Relaxed structures from a DFT study of Ru(C6H6)(chd) adsorbed on Ru(0001) precovered with 7.5 NH per nm²

They can include metastable forms and reference structures, such as a clean host or a free molecule. Learned potentials proposed many of the starting structures, and made any amorphous part.

A slab (C12H26N12Ru101), relaxed in rev-vdW-DF2 with the first 50 atoms held:
151
Lattice="13.5531 0 0 -6.7765 11.7373 0 0 0 27.5" pbc="T T F"
Ru 0 1.565 6
Ru 2.711 1.565 6
Ru 5.421 1.565 6
Ru 8.132 1.565 6
Ru 10.842 1.565 6
Ru -1.355 3.912 6
Ru 1.355 3.912 6
Ru 4.066 3.912 6
Ru 6.777 3.912 6
Ru 9.487 3.912 6
Ru -2.711 6.26 6
Ru 0 6.26 6
Ru 2.711 6.26 6
Ru 5.421 6.26 6
Ru 8.132 6.26 6
Ru -4.066 8.607 6
Ru -1.355 8.607 6
Ru 1.355 8.607 6
Ru 4.066 8.607 6
Ru 6.776 8.607 6
Ru -5.421 10.955 6
Ru -2.711 10.955 6
Ru 0 10.955 6
Ru 2.711 10.955 6
Ru 5.421 10.955 6
Ru 1.355 0.782 8.138
Ru 4.066 0.782 8.138
Ru 6.777 0.782 8.138
Ru 9.487 0.782 8.138
Ru 12.198 0.782 8.138
Ru 0 3.13 8.138
Ru 2.711 3.13 8.138
Ru 5.421 3.13 8.138
Ru 8.132 3.13 8.138
Ru 10.843 3.13 8.138
Ru -1.355 5.477 8.138
Ru 1.355 5.477 8.138
Ru 4.066 5.477 8.138
Ru 6.777 5.477 8.138
Ru 9.487 5.477 8.138
Ru -2.711 7.825 8.138
Ru 0 7.825 8.138
Ru 2.711 7.825 8.138
Ru 5.421 7.825 8.138
Ru 8.132 7.825 8.138
Ru -4.066 10.172 8.138
Ru -1.355 10.172 8.138
Ru 1.355 10.172 8.138
Ru 4.066 10.172 8.138
Ru 6.777 10.172 8.138
Ru 5.404 1.582 10.239
Ru 10.872 1.557 10.229
Ru 4.069 3.92 10.238
Ru 8.112 6.244 10.226
Ru 0.016 6.266 10.242
Ru 5.427 6.252 10.247
Ru 1.356 8.59 10.236
Ru 4.059 8.615 10.231
Ru -2.689 10.962 10.233
Ru 5.408 10.969 10.234
Ru -0.02 1.537 10.276
Ru 2.739 1.552 10.298
Ru 8.146 1.563 10.282
Ru -1.363 3.917 10.282
Ru 1.364 3.918 10.267
Ru 6.754 3.929 10.313
Ru 9.504 3.905 10.291
Ru -2.714 6.248 10.283
Ru 2.716 6.253 10.297
Ru -4.073 8.605 10.28
Ru -1.317 8.595 10.271
Ru 6.792 8.606 10.291
Ru -5.413 10.949 10.273
Ru 0.006 10.951 10.29
Ru 2.714 10.955 10.297
Ru 1.364 0.861 12.335
Ru 0.074 3.068 12.324
Ru 8.076 3.163 12.344
Ru -2.648 7.841 12.324
Ru 2.608 3.095 12.412
Ru 1.367 5.445 12.377
Ru 5.351 7.805 12.356
Ru 2.74 7.872 12.366
Ru -1.401 10.127 12.366
Ru 4.142 10.122 12.368
Ru 4.06 0.741 12.496
Ru 6.854 0.772 12.464
Ru 9.43 0.767 12.463
Ru 12.225 0.799 12.475
Ru 5.429 3.11 12.461
Ru 10.848 3.189 12.469
Ru -1.41 5.449 12.468
Ru 9.541 5.439 12.463
Ru 4.038 5.502 12.461
Ru 6.799 5.476 12.49
Ru -0.014 7.857 12.505
Ru 8.159 7.889 12.472
Ru -4.093 10.13 12.484
Ru 6.84 10.142 12.462
Ru 1.365 10.229 12.482
N 3.955 3.888 13.632
N 5.479 1.548 13.691
N 10.812 1.601 13.67
N 0.018 6.191 13.654
N 5.39 6.326 13.686
N 8.207 6.275 13.683
N 1.435 8.632 13.682
N -2.697 10.858 13.713
N 5.447 10.909 13.66
N 8.142 0.006 13.803
N -2.708 4.695 13.802
N -5.416 9.387 13.797
H 5.475 1.528 14.718
H 10.772 1.584 14.696
H 3.96 3.862 14.658
H 0.05 6.181 14.68
H 5.401 6.329 14.714
H 8.21 6.293 14.71
H 1.46 8.615 14.708
H -2.684 10.858 14.74
H 5.483 10.926 14.693
H 8.127 0.016 14.829
H -2.713 4.7 14.828
H 8.1 9.409 14.824
H 1.481 0.037 15.092
H 5.833 8.662 15.1
H -0.564 1.4 15.443
H 3.796 10.011 15.882
C 1.069 0.137 16.102
C 5.634 8.823 16.165
C -0.104 0.906 16.304
C 4.501 9.578 16.6
H 7.479 8.007 16.931
H -4.253 10.547 17.036
C 6.506 8.418 17.231
Ru 6.304 10.584 17.209
C -5.117 11.196 17.198
C 12.9 1.033 17.608
H 11.98 1.599 17.762
C 4.459 9.794 18.02
H 5.642 6.766 18.326
H 3.729 10.531 18.377
C 5.931 7.82 18.504
C -5.634 11.358 18.523
C -0.013 0.41 18.72
C 4.723 8.646 18.979
H 3.819 8.012 19.062
H 6.714 7.795 19.278
H -5.169 10.843 19.364
H 13.104 0.495 19.716
H 4.905 9.053 19.986

A slab (C12H26N12Ru101), relaxed in rev-vdW-DF2 with the first 50 atoms held:
151
Lattice="13.5531 0 0 -6.7765 11.7373 0 0 0 27.5" pbc="T T F"
Ru 0 1.565 6
Ru 2.711 1.565 6
Ru 5.421 1.565 6
Ru 8.132 1.565 6
Ru 10.842 1.565 6
Ru -1.355 3.912 6
Ru 1.355 3.912 6
Ru 4.066 3.912 6
Ru 6.777 3.912 6
Ru 9.487 3.912 6
Ru -2.711 6.26 6
Ru 0 6.26 6
Ru 2.711 6.26 6
Ru 5.421 6.26 6
Ru 8.132 6.26 6
Ru -4.066 8.607 6
Ru -1.355 8.607 6
Ru 1.355 8.607 6
Ru 4.066 8.607 6
Ru 6.776 8.607 6
Ru -5.421 10.955 6
Ru -2.711 10.955 6
Ru 0 10.955 6
Ru 2.711 10.955 6
Ru 5.421 10.955 6
Ru 1.355 0.782 8.138
Ru 4.066 0.782 8.138
Ru 6.777 0.782 8.138
Ru 9.487 0.782 8.138
Ru 12.198 0.782 8.138
Ru 0 3.13 8.138
Ru 2.711 3.13 8.138
Ru 5.421 3.13 8.138
Ru 8.132 3.13 8.138
Ru 10.843 3.13 8.138
Ru -1.355 5.477 8.138
Ru 1.355 5.477 8.138
Ru 4.066 5.477 8.138
Ru 6.777 5.477 8.138
Ru 9.487 5.477 8.138
Ru -2.711 7.825 8.138
Ru 0 7.825 8.138
Ru 2.711 7.825 8.138
Ru 5.421 7.825 8.138
Ru 8.132 7.825 8.138
Ru -4.066 10.172 8.138
Ru -1.355 10.172 8.138
Ru 1.355 10.172 8.138
Ru 4.066 10.172 8.138
Ru 6.777 10.172 8.138
Ru 5.406 1.579 10.223
Ru 10.873 1.556 10.229
Ru 1.355 3.918 10.242
Ru 4.071 3.916 10.243
Ru 8.111 6.245 10.232
Ru 0.017 6.273 10.246
Ru 5.433 6.253 10.245
Ru 1.357 8.592 10.234
Ru 4.059 8.611 10.242
Ru -2.686 10.968 10.237
Ru 5.404 10.967 10.238
Ru -0.025 1.539 10.275
Ru 2.734 1.546 10.285
Ru 8.142 1.56 10.285
Ru -1.353 3.915 10.289
Ru 6.77 3.932 10.285
Ru 9.503 3.909 10.29
Ru -2.723 6.255 10.283
Ru 2.698 6.256 10.297
Ru -4.072 8.607 10.285
Ru -1.322 8.599 10.276
Ru 6.786 8.598 10.292
Ru -5.415 10.945 10.282
Ru 0.002 10.955 10.289
Ru 2.713 10.958 10.3
Ru 1.368 0.816 12.324
Ru 8.082 3.171 12.334
Ru -2.651 7.85 12.328
Ru 0.055 3.074 12.377
Ru 2.712 3.14 12.355
Ru 5.409 3.113 12.355
Ru 4.072 5.468 12.368
Ru 5.341 7.803 12.376
Ru 2.726 7.868 12.37
Ru -1.404 10.143 12.37
Ru 4.135 10.124 12.374
Ru 4.054 0.792 12.503
Ru 6.844 0.789 12.477
Ru 9.422 0.771 12.468
Ru 12.214 0.825 12.475
Ru 10.853 3.195 12.466
Ru 1.384 5.428 12.487
Ru 6.752 5.449 12.494
Ru 9.533 5.442 12.46
Ru -1.432 5.468 12.461
Ru -0.016 7.87 12.489
Ru 8.152 7.892 12.467
Ru -4.095 10.137 12.488
Ru 6.84 10.136 12.457
Ru 1.362 10.24 12.482
N 5.449 10.924 13.646
N 5.459 1.644 13.687
N 10.798 1.612 13.676
N 1.393 3.786 13.705
N -0.04 6.255 13.66
N 5.328 6.276 13.688
N 8.173 6.268 13.664
N 1.427 8.642 13.68
N -2.698 10.897 13.706
N 8.13 0.015 13.808
N 10.836 4.699 13.803
N -5.419 9.389 13.801
H 5.462 1.645 14.714
H 10.762 1.602 14.703
H 1.415 3.757 14.73
H -0.035 6.225 14.686
H 5.316 6.291 14.714
H 8.169 6.292 14.69
H 1.442 8.616 14.706
H -2.672 10.904 14.732
H 5.489 10.95 14.678
H 8.128 0.022 14.834
H -2.714 4.7 14.829
H 8.09 9.418 14.827
H 1.459 0.092 14.968
H 5.836 8.701 15.152
H -0.556 1.492 15.376
H 3.827 10.112 15.906
C 1.089 0.221 15.992
C -0.065 1.01 16.227
C 5.653 8.911 16.211
C 4.536 9.699 16.631
H -4.206 10.634 16.888
H 7.5 8.106 16.985
C -5.057 11.294 17.075
Ru 6.359 10.705 17.179
C 6.535 8.54 17.282
C -0.561 1.159 17.549
H 12.082 1.735 17.731
C 4.513 9.967 18.041
H 3.795 10.725 18.378
C -5.519 11.484 18.416
H 5.689 6.941 18.465
C 0.118 0.549 18.646
C 5.976 8.003 18.589
C 4.771 8.849 19.037
H 3.865 8.221 19.138
H -5.026 10.978 19.246
H 6.767 8.02 19.355
H -0.277 0.655 19.657
H 4.952 9.287 20.031

A slab (C12H26N12Ru101), relaxed in rev-vdW-DF2 with the first 50 atoms held:
151
Lattice="13.5531 0 0 -6.7765 11.7373 0 0 0 27.5" pbc="T T F"
Ru 0 1.565 6
Ru 2.711 1.565 6
Ru 5.421 1.565 6
Ru 8.132 1.565 6
Ru 10.842 1.565 6
Ru -1.355 3.912 6
Ru 1.355 3.912 6
Ru 4.066 3.912 6
Ru 6.777 3.912 6
Ru 9.487 3.912 6
Ru -2.711 6.26 6
Ru 0 6.26 6
Ru 2.711 6.26 6
Ru 5.421 6.26 6
Ru 8.132 6.26 6
Ru -4.066 8.607 6
Ru -1.355 8.607 6
Ru 1.355 8.607 6
Ru 4.066 8.607 6
Ru 6.776 8.607 6
Ru -5.421 10.955 6
Ru -2.711 10.955 6
Ru 0 10.955 6
Ru 2.711 10.955 6
Ru 5.421 10.955 6
Ru 1.355 0.782 8.138
Ru 4.066 0.782 8.138
Ru 6.777 0.782 8.138
Ru 9.487 0.782 8.138
Ru 12.198 0.782 8.138
Ru 0 3.13 8.138
Ru 2.711 3.13 8.138
Ru 5.421 3.13 8.138
Ru 8.132 3.13 8.138
Ru 10.843 3.13 8.138
Ru -1.355 5.477 8.138
Ru 1.355 5.477 8.138
Ru 4.066 5.477 8.138
Ru 6.777 5.477 8.138
Ru 9.487 5.477 8.138
Ru -2.711 7.825 8.138
Ru 0 7.825 8.138
Ru 2.711 7.825 8.138
Ru 5.421 7.825 8.138
Ru 8.132 7.825 8.138
Ru -4.066 10.172 8.138
Ru -1.355 10.172 8.138
Ru 1.355 10.172 8.138
Ru 4.066 10.172 8.138
Ru 6.777 10.172 8.138
Ru 5.406 1.579 10.223
Ru 10.873 1.556 10.229
Ru 1.355 3.919 10.242
Ru 4.071 3.916 10.243
Ru 8.111 6.245 10.232
Ru 0.017 6.273 10.246
Ru 5.433 6.253 10.245
Ru 1.357 8.592 10.235
Ru 4.059 8.611 10.243
Ru -2.686 10.968 10.237
Ru 5.404 10.967 10.238
Ru -0.025 1.539 10.275
Ru 2.734 1.547 10.285
Ru 8.142 1.56 10.285
Ru -1.354 3.915 10.289
Ru 6.77 3.932 10.285
Ru 9.503 3.909 10.29
Ru -2.723 6.255 10.283
Ru 2.698 6.256 10.297
Ru -4.072 8.608 10.286
Ru -1.322 8.599 10.276
Ru 6.786 8.598 10.292
Ru -5.415 10.945 10.282
Ru 0.002 10.955 10.29
Ru 2.713 10.958 10.3
Ru 1.368 0.817 12.324
Ru 8.082 3.171 12.334
Ru -2.651 7.85 12.328
Ru 0.055 3.074 12.376
Ru 2.712 3.141 12.355
Ru 5.409 3.114 12.355
Ru 4.072 5.468 12.368
Ru 5.341 7.803 12.377
Ru 2.727 7.868 12.37
Ru -1.404 10.143 12.371
Ru 4.135 10.125 12.374
Ru 4.054 0.792 12.503
Ru 6.844 0.789 12.477
Ru 9.422 0.771 12.468
Ru 12.214 0.827 12.473
Ru 10.853 3.196 12.466
Ru 1.384 5.428 12.487
Ru 6.752 5.449 12.495
Ru 9.533 5.442 12.459
Ru -1.432 5.469 12.461
Ru -0.016 7.87 12.49
Ru 8.152 7.892 12.467
Ru -4.095 10.137 12.489
Ru 6.84 10.136 12.456
Ru 1.362 10.24 12.482
N 5.45 10.926 13.644
N 5.459 1.644 13.687
N 10.797 1.612 13.676
N 1.393 3.786 13.705
N -0.04 6.255 13.66
N 5.328 6.277 13.688
N 8.173 6.268 13.663
N 1.427 8.642 13.679
N -2.699 10.898 13.706
N 8.13 0.015 13.808
N 10.836 4.7 13.803
N -5.421 9.389 13.802
H 5.462 1.646 14.714
H 10.761 1.6 14.703
H 1.415 3.758 14.73
H -0.035 6.226 14.686
H 5.315 6.29 14.714
H 8.17 6.292 14.69
H 1.443 8.617 14.705
H -2.674 10.905 14.732
H 5.492 10.959 14.676
H 8.127 0.022 14.834
H -2.714 4.7 14.829
H 8.086 9.412 14.828
H 1.387 0.121 14.94
H 5.791 8.719 15.206
H -0.586 1.57 15.388
H 3.792 10.194 15.86
C 1.037 0.257 15.971
C -0.09 1.075 16.229
C 5.584 8.966 16.254
C 4.473 9.79 16.617
H -4.269 10.638 16.838
C -5.102 11.315 17.041
H 7.39 8.149 17.105
Ru 6.303 10.773 17.183
C 6.427 8.612 17.36
C -0.562 1.227 17.559
H 12.098 1.822 17.758
C 4.417 10.104 18.017
H 3.707 10.888 18.309
C -5.535 11.514 18.39
C 0.125 0.602 18.645
H 5.513 7.07 18.567
C 5.821 8.129 18.666
C 4.624 9.014 19.054
H 3.702 8.409 19.151
H -5.038 10.993 19.209
H 6.592 8.151 19.453
H -0.248 0.715 19.663
H 4.789 9.48 20.039

A slab (C12H26N12Ru101), relaxed in rev-vdW-DF2 with the first 50 atoms held:
151
Lattice="13.5531 0 0 -6.7765 11.7373 0 0 0 27.5" pbc="T T F"
Ru 0 1.565 6
Ru 2.711 1.565 6
Ru 5.421 1.565 6
Ru 8.132 1.565 6
Ru 10.842 1.565 6
Ru -1.355 3.912 6
Ru 1.355 3.912 6
Ru 4.066 3.912 6
Ru 6.777 3.912 6
Ru 9.487 3.912 6
Ru -2.711 6.26 6
Ru 0 6.26 6
Ru 2.711 6.26 6
Ru 5.421 6.26 6
Ru 8.132 6.26 6
Ru -4.066 8.607 6
Ru -1.355 8.607 6
Ru 1.355 8.607 6
Ru 4.066 8.607 6
Ru 6.776 8.607 6
Ru -5.421 10.955 6
Ru -2.711 10.955 6
Ru 0 10.955 6
Ru 2.711 10.955 6
Ru 5.421 10.955 6
Ru 1.355 0.782 8.138
Ru 4.066 0.782 8.138
Ru 6.777 0.782 8.138
Ru 9.487 0.782 8.138
Ru 12.198 0.782 8.138
Ru 0 3.13 8.138
Ru 2.711 3.13 8.138
Ru 5.421 3.13 8.138
Ru 8.132 3.13 8.138
Ru 10.843 3.13 8.138
Ru -1.355 5.477 8.138
Ru 1.355 5.477 8.138
Ru 4.066 5.477 8.138
Ru 6.777 5.477 8.138
Ru 9.487 5.477 8.138
Ru -2.711 7.825 8.138
Ru 0 7.825 8.138
Ru 2.711 7.825 8.138
Ru 5.421 7.825 8.138
Ru 8.132 7.825 8.138
Ru -4.066 10.172 8.138
Ru -1.355 10.172 8.138
Ru 1.355 10.172 8.138
Ru 4.066 10.172 8.138
Ru 6.777 10.172 8.138
Ru 5.404 1.582 10.239
Ru 10.873 1.557 10.229
Ru 4.069 3.92 10.238
Ru 8.112 6.244 10.226
Ru 0.016 6.266 10.242
Ru 5.427 6.251 10.247
Ru 1.356 8.59 10.236
Ru 4.059 8.615 10.231
Ru -2.689 10.962 10.233
Ru 5.408 10.969 10.234
Ru -0.021 1.537 10.277
Ru 2.739 1.551 10.298
Ru 8.146 1.563 10.282
Ru -1.363 3.917 10.282
Ru 1.364 3.918 10.267
Ru 6.754 3.928 10.313
Ru 9.504 3.905 10.291
Ru -2.714 6.248 10.283
Ru 2.715 6.252 10.297
Ru -4.073 8.605 10.28
Ru -1.317 8.594 10.271
Ru 6.792 8.606 10.29
Ru -5.413 10.949 10.273
Ru 0.006 10.951 10.29
Ru 2.715 10.955 10.297
Ru 1.364 0.861 12.336
Ru 0.074 3.067 12.324
Ru 8.076 3.162 12.344
Ru -2.648 7.841 12.324
Ru 2.608 3.094 12.412
Ru 1.367 5.445 12.377
Ru 5.351 7.804 12.355
Ru 2.741 7.872 12.366
Ru -1.401 10.126 12.366
Ru 4.144 10.122 12.368
Ru 4.06 0.741 12.496
Ru 6.854 0.772 12.464
Ru 9.43 0.767 12.463
Ru 12.227 0.797 12.48
Ru 5.429 3.109 12.46
Ru 10.849 3.189 12.468
Ru -1.41 5.449 12.468
Ru 9.541 5.439 12.463
Ru 4.038 5.5 12.46
Ru 6.799 5.475 12.489
Ru -0.014 7.856 12.505
Ru 8.159 7.888 12.47
Ru -4.093 10.13 12.484
Ru 6.839 10.141 12.463
Ru 1.365 10.229 12.482
N 3.955 3.888 13.631
N 5.48 1.547 13.691
N 10.812 1.601 13.67
N 0.018 6.191 13.654
N 5.39 6.324 13.685
N 8.207 6.275 13.682
N 1.435 8.632 13.682
N -2.697 10.858 13.712
N 5.447 10.906 13.666
N 8.142 0.005 13.803
N -2.708 4.695 13.802
N -5.415 9.384 13.796
H 5.475 1.527 14.718
H 10.774 1.585 14.697
H 3.961 3.861 14.658
H 0.05 6.181 14.68
H 5.401 6.328 14.713
H 8.209 6.293 14.709
H 1.461 8.615 14.708
H -2.684 10.86 14.739
H 5.483 10.915 14.698
H 8.126 0.015 14.829
H -2.714 4.701 14.828
H 8.095 9.404 14.822
H 1.432 0.034 15.063
H 5.848 8.632 15.057
H -0.587 1.377 15.609
H 3.84 9.974 15.926
C 1.079 0.08 16.099
C 5.669 8.756 16.13
C -0.076 0.838 16.411
C 4.553 9.508 16.613
H 7.52 7.894 16.83
H -4.192 10.443 16.871
C -5.043 11.081 17.12
C 6.556 8.304 17.164
Ru 6.378 10.471 17.22
C 13.004 0.888 17.75
H 12.093 1.44 17.988
C 4.538 9.669 18.04
H 5.71 6.62 18.224
C 6.003 7.668 18.428
H 3.823 10.399 18.438
C -5.481 11.171 18.48
C 0.157 0.209 18.789
C 4.804 8.48 18.947
H 3.897 7.848 19.01
H 6.799 7.621 19.187
H -4.968 10.61 19.261
H 13.334 0.24 19.812
H 4.995 8.842 19.97

A slab (C12H26N12Ru101), relaxed in rev-vdW-DF2 with the first 50 atoms held:
151
Lattice="13.5531 0 0 -6.7765 11.7373 0 0 0 27.5" pbc="T T F"
Ru 0 1.565 6
Ru 2.711 1.565 6
Ru 5.421 1.565 6
Ru 8.132 1.565 6
Ru 10.842 1.565 6
Ru -1.355 3.912 6
Ru 1.355 3.912 6
Ru 4.066 3.912 6
Ru 6.777 3.912 6
Ru 9.487 3.912 6
Ru -2.711 6.26 6
Ru 0 6.26 6
Ru 2.711 6.26 6
Ru 5.421 6.26 6
Ru 8.132 6.26 6
Ru -4.066 8.607 6
Ru -1.355 8.607 6
Ru 1.355 8.607 6
Ru 4.066 8.607 6
Ru 6.776 8.607 6
Ru -5.421 10.955 6
Ru -2.711 10.955 6
Ru 0 10.955 6
Ru 2.711 10.955 6
Ru 5.421 10.955 6
Ru 1.355 0.782 8.138
Ru 4.066 0.782 8.138
Ru 6.777 0.782 8.138
Ru 9.487 0.782 8.138
Ru 12.198 0.782 8.138
Ru 0 3.13 8.138
Ru 2.711 3.13 8.138
Ru 5.421 3.13 8.138
Ru 8.132 3.13 8.138
Ru 10.843 3.13 8.138
Ru -1.355 5.477 8.138
Ru 1.355 5.477 8.138
Ru 4.066 5.477 8.138
Ru 6.777 5.477 8.138
Ru 9.487 5.477 8.138
Ru -2.711 7.825 8.138
Ru 0 7.825 8.138
Ru 2.711 7.825 8.138
Ru 5.421 7.825 8.138
Ru 8.132 7.825 8.138
Ru -4.066 10.172 8.138
Ru -1.355 10.172 8.138
Ru 1.355 10.172 8.138
Ru 4.066 10.172 8.138
Ru 6.777 10.172 8.138
Ru 5.407 1.579 10.222
Ru 10.872 1.557 10.229
Ru 1.356 3.914 10.235
Ru 4.071 3.916 10.25
Ru 8.116 6.246 10.228
Ru 5.435 6.255 10.242
Ru -1.337 8.612 10.25
Ru 1.36 8.592 10.226
Ru 4.059 8.608 10.246
Ru -2.689 10.98 10.242
Ru 5.403 10.97 10.242
Ru -0.024 1.546 10.286
Ru 2.728 1.552 10.285
Ru 8.14 1.558 10.288
Ru -1.352 3.901 10.26
Ru 6.771 3.934 10.288
Ru 9.498 3.908 10.297
Ru -2.733 6.253 10.252
Ru 0.015 6.277 10.276
Ru 2.714 6.257 10.264
Ru -4.069 8.603 10.288
Ru 6.782 8.6 10.294
Ru -5.421 10.948 10.282
Ru -0.012 10.945 10.323
Ru 2.715 10.962 10.299
Ru 1.359 0.819 12.329
Ru 8.089 3.174 12.337
Ru -1.412 5.452 12.342
Ru -2.643 7.819 12.347
Ru 0.047 3.122 12.37
Ru 5.414 3.127 12.357
Ru 2.711 3.15 12.365
Ru 1.365 5.458 12.373
Ru 4.084 5.48 12.361
Ru 2.712 7.844 12.356
Ru 5.349 7.81 12.378
Ru 4.131 10.123 12.375
Ru 4.058 0.816 12.475
Ru 6.849 0.778 12.483
Ru 9.423 0.776 12.471
Ru 12.218 0.823 12.488
Ru 10.867 3.201 12.463
Ru 6.761 5.449 12.498
Ru 9.555 5.453 12.462
Ru 0.012 7.811 12.48
Ru 8.159 7.888 12.472
Ru -1.395 10.145 12.485
Ru 6.835 10.131 12.467
Ru -4.131 10.159 12.471
Ru 1.388 10.24 12.495
N 10.803 1.622 13.676
N 5.462 1.65 13.68
N 1.368 3.891 13.666
N 5.339 6.283 13.692
N 8.184 6.26 13.666
N -1.391 8.528 13.719
N 1.448 8.589 13.675
N 5.445 10.917 13.66
N -2.781 10.981 13.691
N 8.139 0.017 13.817
N -2.638 4.745 13.783
N -5.419 9.39 13.806
H 5.449 1.642 14.706
H 10.791 1.619 14.703
H 1.384 3.882 14.692
H 5.339 6.316 14.718
H 8.186 6.284 14.692
H -1.384 8.568 14.746
H 1.485 8.569 14.704
H 5.432 10.916 14.685
H -2.777 10.971 14.719
H 8.147 0.031 14.843
H -2.646 4.735 14.809
H -5.424 9.409 14.831
H 2.764 5.853 15.005
H 3.137 10.046 15.15
H 0.45 6.705 15.377
H 4.95 8.728 15.644
C 2.339 5.845 16.013
C 1.024 6.338 16.234
C 3.359 10.09 16.229
C 4.643 9.303 16.535
H 3.49 11.166 16.473
H 1.2 9.852 16.706
H 5.485 9.988 16.775
H 4.106 5 16.972
C 2.197 9.53 17.038
C 3.085 5.355 17.126
C 0.469 6.372 17.539
Ru 2.457 7.429 17.572
H -0.525 6.793 17.699
C 4.411 8.351 17.692
H 5.255 7.687 17.917
C 2.532 5.359 18.431
C 2.365 9.364 18.458
C 1.243 5.923 18.648
C 3.598 8.736 18.815
H 1.607 9.613 19.205
H 3.125 5.006 19.277
H 0.834 5.977 19.658
H 3.83 8.467 19.849
